Relaxed surfaces of MnCu2Mg22O28 (C2/m)

Miller indices refer to the conventional cell with roughly a = 8.4 Å, b = 8.4 Å, c = 14.8 Å, beta = 98.1°. A slab's termination, or an adsorbate's site, needn't be the most stable one. Unless it was free, the lattice is the bulk crystal's, which may come from another functional.

A (001) slab with H added as an adsorbate (4 Cu, 1 H, 44 Mg, 2 Mn and 56 O atoms, net moment 1 μB), relaxed in r2SCAN+U with the first 30 atoms held:
107
Lattice="8.3492 0 0 0 8.3747 0 0 0 26.9872" pbc="T T F"
O 4.171 0.226 5.94
O 2.319 2.08 5.942
O 6.023 2.079 5.942
O 4.171 3.932 5.921
Mg 2.084 4.174 5.919
Mg 6.257 4.174 5.92
O 8.346 4.413 5.939
O 1.848 6.266 5.942
O 6.493 6.267 5.943
O 8.345 8.119 5.921
Mg 2.084 8.361 5.92
Mg 6.259 8.36 5.919
Cu 4.171 2.081 6
Cu 8.346 6.268 5.999
Mg 8.345 0.05 7.976
Mg 2.027 2.08 8.016
Mg 6.315 2.08 8.015
Mg 8.346 4.109 7.991
O 2.105 4.174 8.025
Mg 4.171 4.238 7.977
O 6.237 4.173 8.026
Mg 2.14 6.267 8.015
Mg 6.202 6.267 8.015
Mg 4.171 8.297 7.992
O 2.063 8.361 8.026
O 6.28 8.361 8.026
O 4.171 2.095 8.053
O 8.346 2.06 8.145
O 4.171 6.247 8.145
O 8.346 6.283 8.053
O 4.171 0.016 10.03
O 8.346 4.203 10.03
Mg 4.172 2.018 10.23
O 2.101 2.092 10.167
O 6.241 2.091 10.167
Mg 8.346 2.155 10.179
Mg 2.025 4.184 10.158
Mg 6.317 4.184 10.158
Mg 8.346 6.209 10.227
O 2.067 6.278 10.166
Mg 4.171 6.346 10.177
O 6.275 6.278 10.165
Mg 2.139 8.372 10.158
Mg 6.203 8.372 10.158
O 4.171 4.168 10.278
O 8.346 8.356 10.273
Mn 8.346 -0.001 12.245
O 8.346 1.897 12.232
Mg 2.081 2.09 12.247
Mg 6.261 2.09 12.247
O 2.278 4.19 12.24
Mn 4.171 4.186 12.239
O 6.065 4.19 12.24
O 4.171 6.087 12.225
Mg 2.081 6.282 12.242
Mg 6.261 6.282 12.242
O 1.894 8.371 12.243
O 6.448 8.371 12.243
O 4.171 2.29 12.261
O 8.346 6.475 12.26
O 8.346 0.003 14.203
O 4.171 4.21 14.225
Mg 2.14 0.003 14.327
Mg 6.203 0.003 14.328
Mg 4.171 2.024 14.316
O 2.087 2.093 14.31
O 6.255 2.093 14.309
Mg 8.346 2.162 14.303
Mg 2.018 4.187 14.305
Mg 6.325 4.187 14.305
Mg 8.346 6.231 14.313
O 2.105 6.284 14.33
O 6.238 6.284 14.331
Mg 4.171 6.356 14.256
O 8.346 4.203 14.418
O 4.171 8.353 14.474
O 8.346 2.105 16.34
O 4.171 2.123 16.364
Mg 4.171 4.127 16.435
Mg 8.346 4.216 16.429
O 4.171 6.27 16.449
O 8.346 6.314 16.365
O 2.063 0.005 16.496
O 6.279 0.005 16.495
Mg 8.346 0.009 16.531
Mg 4.171 0.081 16.508
Mg 2.078 2.086 16.465
Mg 6.264 2.086 16.465
O 2.093 4.187 16.472
O 6.25 4.187 16.473
Mg 2.016 6.293 16.479
Mg 6.326 6.294 16.479
Mg 2.211 4.13 18.51
Mg 6.131 4.13 18.51
O 4.172 4.41 18.541
Cu 4.171 6.268 18.502
Mg 2.092 0.006 18.589
Mg 6.25 0.007 18.589
O 1.839 2.095 18.62
O 6.504 2.096 18.62
O 8.347 4.069 18.638
O 2.313 6.251 18.574
O 6.03 6.251 18.574
O 4.171 8.115 18.577
O 8.345 0.24 18.652
Cu 8.346 2.072 18.689
H 8.345 4.709 19.363

A (001) slab with H added as an adsorbate (4 Cu, 1 H, 44 Mg, 2 Mn and 56 O atoms), relaxed in r2SCAN+U with the first 30 atoms held:
107
Lattice="8.3492 0 0 0 8.3747 0 0 0 26.9872" pbc="T T F"
O 4.171 0.226 5.94
O 2.319 2.08 5.942
O 6.023 2.079 5.942
O 4.171 3.932 5.921
Mg 2.084 4.174 5.919
Mg 6.257 4.174 5.92
O 8.346 4.413 5.939
O 1.848 6.266 5.942
O 6.493 6.267 5.943
O 8.345 8.119 5.921
Mg 2.084 8.361 5.92
Mg 6.259 8.36 5.919
Cu 4.171 2.081 6
Cu 8.346 6.268 5.999
Mg 8.345 0.05 7.976
Mg 2.027 2.08 8.016
Mg 6.315 2.08 8.015
Mg 8.346 4.109 7.991
O 2.105 4.174 8.025
Mg 4.171 4.238 7.977
O 6.237 4.173 8.026
Mg 2.14 6.267 8.015
Mg 6.202 6.267 8.015
Mg 4.171 8.297 7.992
O 2.063 8.361 8.026
O 6.28 8.361 8.026
O 4.171 2.095 8.053
O 8.346 2.06 8.145
O 4.171 6.247 8.145
O 8.346 6.283 8.053
O 4.171 0.012 10.033
O 8.345 4.2 10.033
Mg 4.17 2.015 10.222
O 2.098 2.088 10.167
O 6.243 2.087 10.168
Mg 8.345 2.151 10.176
Mg 2.025 4.181 10.162
Mg 6.316 4.18 10.162
Mg 8.345 6.206 10.229
O 2.067 6.274 10.172
Mg 4.17 6.341 10.181
O 6.273 6.274 10.171
Mg 2.139 8.366 10.159
Mg 6.202 8.367 10.159
O 4.17 4.166 10.282
O 8.345 8.353 10.276
O 8.344 1.895 12.24
Mg 2.075 2.086 12.241
Mg 6.263 2.085 12.241
O 4.169 2.275 12.244
O 2.276 4.173 12.25
Mn 4.17 4.176 12.249
O 6.063 4.173 12.25
O 4.169 6.074 12.241
Mg 2.08 6.271 12.249
Mg 6.258 6.271 12.249
O 1.893 8.371 12.249
O 6.446 8.371 12.249
O 8.344 6.468 12.261
Mn 8.344 8.366 12.25
O 8.344 0.007 14.203
Mg 4.169 2.01 14.238
O 4.169 4.153 14.234
O 2.111 2.082 14.347
O 6.227 2.082 14.346
Mg 8.344 2.151 14.285
Mg 2.022 4.183 14.335
Mg 6.316 4.183 14.335
Mg 8.344 6.205 14.318
O 2.094 6.273 14.315
Mg 4.168 6.347 14.288
O 6.244 6.273 14.315
Mg 2.134 8.359 14.341
Mg 6.203 8.359 14.341
O 4.169 0.022 14.493
O 8.344 4.162 14.453
O 8.343 2.05 16.347
O 4.168 6.255 16.346
O 8.343 6.292 16.351
Mg 2.011 2.076 16.481
Mg 6.325 2.076 16.481
O 2.112 4.163 16.463
Mg 4.168 4.249 16.503
O 6.225 4.163 16.462
Mg 8.344 4.232 16.506
Mg 2.033 6.27 16.494
Mg 6.304 6.27 16.494
Mg 4.168 8.289 16.515
O 2.067 8.369 16.474
O 6.27 8.369 16.474
O 4.168 2.097 16.616
Mg 8.343 8.306 16.551
H 4.168 2.114 17.591
O 8.342 0.226 18.602
O 1.862 2.08 18.558
O 6.473 2.082 18.559
Cu 8.342 2.081 18.568
O 8.342 3.938 18.559
Mg 2.071 4.184 18.596
Mg 6.266 4.184 18.596
O 4.169 4.393 18.572
O 2.312 6.265 18.567
Cu 4.168 6.263 18.571
O 6.025 6.265 18.566
O 4.167 8.136 18.571
Mg 2.069 8.348 18.608
Mg 6.265 8.349 18.607

A (001) slab with H added as an adsorbate (4 Cu, 1 H, 44 Mg, 2 Mn and 56 O atoms, net moment 1 μB), relaxed in r2SCAN+U with the first 30 atoms held:
107
Lattice="8.3492 0 0 0 8.3747 0 0 0 26.9872" pbc="T T F"
O 4.171 0.226 5.94
O 2.319 2.08 5.942
O 6.023 2.079 5.942
O 4.171 3.932 5.921
Mg 2.084 4.174 5.919
Mg 6.257 4.174 5.92
O 8.346 4.413 5.939
O 1.848 6.266 5.942
O 6.493 6.267 5.943
O 8.345 8.119 5.921
Mg 2.084 8.361 5.92
Mg 6.259 8.36 5.919
Cu 4.171 2.081 6
Cu 8.346 6.268 5.999
Mg 8.345 0.05 7.976
Mg 2.027 2.08 8.016
Mg 6.315 2.08 8.015
Mg 8.346 4.109 7.991
O 2.105 4.174 8.025
Mg 4.171 4.238 7.977
O 6.237 4.173 8.026
Mg 2.14 6.267 8.015
Mg 6.202 6.267 8.015
Mg 4.171 8.297 7.992
O 2.063 8.361 8.026
O 6.28 8.361 8.026
O 4.171 2.095 8.053
O 8.346 2.06 8.145
O 4.171 6.247 8.145
O 8.346 6.283 8.053
O 4.171 0.016 10.03
O 8.346 4.203 10.03
Mg 4.173 2.019 10.23
O 2.102 2.091 10.166
O 6.242 2.091 10.169
Mg 8.345 2.155 10.179
Mg 2.026 4.184 10.157
Mg 6.316 4.183 10.158
Mg 8.345 6.208 10.227
O 2.067 6.278 10.165
Mg 4.171 6.345 10.176
O 6.275 6.278 10.166
Mg 2.139 8.371 10.157
Mg 6.202 8.372 10.159
O 4.172 4.168 10.278
O 8.345 8.355 10.274
O 8.346 1.896 12.235
Mg 2.082 2.092 12.242
Mg 6.264 2.094 12.249
O 2.276 4.19 12.24
Mn 4.172 4.186 12.243
O 6.065 4.19 12.245
O 4.171 6.088 12.225
Mg 2.08 6.28 12.239
Mg 6.261 6.28 12.243
O 1.894 8.369 12.241
O 6.447 8.371 12.246
Mn 8.344 8.372 12.246
O 4.174 2.289 12.261
O 8.345 6.472 12.262
O 8.346 0 14.203
O 4.169 4.21 14.221
Mg 2.14 0.003 14.311
Mg 6.201 0.004 14.329
Mg 4.18 2.032 14.314
O 2.094 2.094 14.3
O 6.257 2.093 14.318
Mg 8.344 2.162 14.306
Mg 2.015 4.188 14.305
Mg 6.32 4.187 14.323
Mg 8.338 6.221 14.318
O 2.105 6.284 14.328
Mg 4.175 6.35 14.256
O 6.235 6.284 14.335
O 8.343 4.196 14.444
O 4.168 8.351 14.477
O 0.029 2.07 16.341
Mg 2.099 2.099 16.394
O 4.166 2.122 16.367
Mg 2.015 6.291 16.427
O 8.346 6.32 16.367
O 2.06 0.017 16.489
O 6.27 0.009 16.498
Mg 8.332 0.012 16.521
Mg 4.172 0.086 16.512
Mg 6.263 2.099 16.48
Mg 4.172 4.119 16.518
O 2.095 4.185 16.481
O 6.235 4.193 16.491
Mg 8.331 4.187 16.485
O 4.164 6.274 16.45
Mg 6.324 6.291 16.48
Mg 2.021 4.32 18.517
O 2.294 6.288 18.536
Cu 4.154 6.287 18.51
Mg 2.02 8.255 18.526
Mg 6.259 0 18.59
O 6.481 2.102 18.623
O 8.336 3.949 18.615
Mg 6.258 4.202 18.582
O 4.137 4.432 18.593
O 5.996 6.288 18.572
O 4.137 8.146 18.585
O 8.338 0.256 18.651
O 1.938 2.104 18.692
Cu 8.31 2.102 18.698
H 2.498 2.102 19.479

A (001) slab with H added as an adsorbate (4 Cu, 1 H, 44 Mg, 2 Mn and 56 O atoms, net moment 1 μB), relaxed in r2SCAN+U with the first 30 atoms held:
107
Lattice="8.3492 0 0 0 8.3747 0 0 0 26.9872" pbc="T T F"
O 4.171 0.226 5.94
O 2.319 2.08 5.942
O 6.023 2.079 5.942
O 4.171 3.932 5.921
Mg 2.084 4.174 5.919
Mg 6.257 4.174 5.92
O 8.346 4.413 5.939
O 1.848 6.266 5.942
O 6.493 6.267 5.943
O 8.345 8.119 5.921
Mg 2.084 8.361 5.92
Mg 6.259 8.36 5.919
Cu 4.171 2.081 6
Cu 8.346 6.268 5.999
Mg 8.345 0.05 7.976
Mg 2.027 2.08 8.016
Mg 6.315 2.08 8.015
Mg 8.346 4.109 7.991
O 2.105 4.174 8.025
Mg 4.171 4.238 7.977
O 6.237 4.173 8.026
Mg 2.14 6.267 8.015
Mg 6.202 6.267 8.015
Mg 4.171 8.297 7.992
O 2.063 8.361 8.026
O 6.28 8.361 8.026
O 4.171 2.095 8.053
O 8.346 2.06 8.145
O 4.171 6.247 8.145
O 8.346 6.283 8.053
O 4.171 0.016 10.029
O 8.346 4.203 10.03
Mg 4.172 2.02 10.23
O 2.101 2.092 10.168
O 6.242 2.092 10.168
Mg 8.346 2.156 10.181
Mg 2.027 4.184 10.158
Mg 6.315 4.184 10.158
Mg 8.346 6.206 10.227
O 2.067 6.278 10.165
Mg 4.171 6.345 10.176
O 6.275 6.278 10.165
Mg 2.141 8.372 10.158
Mg 6.202 8.372 10.158
O 4.171 4.169 10.278
O 8.346 8.355 10.275
O 8.346 1.894 12.236
Mg 2.081 2.096 12.247
Mg 6.262 2.096 12.247
O 2.276 4.191 12.244
Mn 4.171 4.187 12.244
O 6.066 4.191 12.244
O 4.171 6.088 12.226
Mg 2.082 6.279 12.242
Mg 6.261 6.279 12.242
O 1.894 8.37 12.24
O 6.449 8.37 12.241
Mn 8.346 8.371 12.242
O 4.171 2.291 12.261
O 8.346 6.47 12.26
O 4.172 4.211 14.222
O 8.346 8.369 14.204
Mg 2.146 0.005 14.308
Mg 6.196 0.005 14.309
Mg 4.171 2.04 14.316
O 2.089 2.095 14.31
O 6.253 2.095 14.31
Mg 8.346 2.164 14.307
Mg 2.021 4.188 14.323
Mg 6.322 4.188 14.322
Mg 8.346 6.208 14.312
O 2.105 6.285 14.332
Mg 4.171 6.345 14.26
O 6.237 6.285 14.333
O 8.346 4.19 14.452
O 4.171 8.353 14.457
O 8.346 2.034 16.339
O 4.171 2.119 16.365
O 8.346 6.321 16.361
Mg 8.346 8.361 16.41
O 2.059 0.013 16.483
O 6.283 0.013 16.483
Mg 4.171 0.083 16.462
Mg 2.076 2.112 16.466
Mg 6.267 2.112 16.466
Mg 4.171 4.122 16.517
O 2.102 4.198 16.489
O 6.241 4.198 16.49
Mg 8.346 4.196 16.494
Mg 2.013 6.288 16.482
O 4.171 6.28 16.451
Mg 6.329 6.288 16.482
Mg 2.199 0.068 18.517
Mg 6.143 0.068 18.517
Cu 4.172 6.301 18.509
O 4.171 8.165 18.54
O 1.841 2.109 18.619
O 6.501 2.111 18.62
O 8.347 3.97 18.609
Mg 2.091 4.191 18.58
Mg 6.252 4.192 18.58
O 4.172 4.459 18.586
O 2.317 6.321 18.576
O 6.025 6.319 18.577
O 8.345 0.161 18.725
Cu 8.345 2.138 18.691
H 8.346 8.01 19.534

A (001) slab (4 Cu, 44 Mg, 2 Mn and 56 O atoms), relaxed in r2SCAN+U with the first 30 atoms held:
106
Lattice="8.3492 0 0 0 8.3747 0 0 0 26.9872" pbc="T T F"
O 4.171 0.226 5.94
O 2.319 2.08 5.942
O 6.023 2.079 5.942
O 4.171 3.932 5.921
Mg 2.084 4.174 5.919
Mg 6.257 4.174 5.92
O 8.346 4.413 5.939
O 1.848 6.266 5.942
O 6.493 6.267 5.943
O 8.345 8.119 5.921
Mg 2.084 8.361 5.92
Mg 6.259 8.36 5.919
Cu 4.171 2.081 6
Cu 8.346 6.268 5.999
Mg 8.345 0.05 7.976
Mg 2.027 2.08 8.016
Mg 6.315 2.08 8.015
Mg 8.346 4.109 7.991
O 2.105 4.174 8.025
Mg 4.171 4.238 7.977
O 6.237 4.173 8.026
Mg 2.14 6.267 8.015
Mg 6.202 6.267 8.015
Mg 4.171 8.297 7.992
O 2.063 8.361 8.026
O 6.28 8.361 8.026
O 4.171 2.095 8.053
O 8.346 2.06 8.145
O 4.171 6.247 8.145
O 8.346 6.283 8.053
O 4.171 0.016 10.03
O 8.346 4.203 10.03
Mg 4.171 2.019 10.229
O 2.102 2.091 10.166
O 6.241 2.091 10.167
Mg 8.345 2.156 10.176
Mg 2.027 4.184 10.159
Mg 6.315 4.184 10.159
Mg 8.346 6.208 10.229
O 2.066 6.278 10.167
Mg 4.171 6.344 10.176
O 6.276 6.278 10.167
Mg 2.14 8.371 10.159
Mg 6.202 8.371 10.159
O 4.171 4.167 10.276
O 8.346 8.354 10.276
O 1.892 -0.001 12.244
O 6.45 0 12.245
Mn 8.346 -0.001 12.245
O 8.346 1.899 12.223
Mg 2.084 2.093 12.244
Mg 6.258 2.093 12.244
O 2.275 4.187 12.244
Mn 4.171 4.187 12.244
O 6.067 4.187 12.244
O 4.171 6.087 12.224
Mg 2.083 6.281 12.244
Mg 6.259 6.281 12.245
O 4.171 2.287 12.264
O 8.346 6.474 12.265
O 8.346 0.02 14.212
O 4.171 4.207 14.212
Mg 2.141 0.003 14.329
Mg 6.202 0.003 14.33
Mg 4.172 2.03 14.313
O 2.066 2.096 14.322
O 6.276 2.096 14.321
Mg 8.346 2.167 14.257
Mg 2.028 4.19 14.33
Mg 6.315 4.19 14.33
Mg 8.346 6.217 14.312
O 2.102 6.283 14.322
O 6.241 6.283 14.322
Mg 4.171 6.354 14.259
O 8.346 4.171 14.458
O 4.171 8.358 14.458
O 4.172 2.127 16.343
O 8.347 6.315 16.343
O 8.347 2.092 16.436
O 4.172 6.28 16.437
O 2.064 0.014 16.463
O 6.281 0.014 16.462
Mg 4.172 0.076 16.496
Mg 2.142 2.108 16.473
Mg 6.203 2.108 16.475
Mg 4.173 4.137 16.516
O 2.107 4.201 16.464
O 6.238 4.201 16.464
Mg 8.347 4.265 16.497
Mg 2.029 6.294 16.474
Mg 6.315 6.294 16.473
Mg 8.347 8.323 16.513
Cu 0 2.105 18.492
O 1.852 2.107 18.549
O 6.497 2.107 18.547
O 8.348 3.96 18.549
O 2.32 6.297 18.549
Cu 4.173 6.296 18.492
O 6.024 6.296 18.547
O 4.173 8.151 18.549
Mg 2.087 0.014 18.57
Mg 6.261 0.014 18.569
O 0 0.254 18.567
Mg 2.087 4.201 18.57
Mg 6.26 4.202 18.57
O 4.174 4.445 18.57
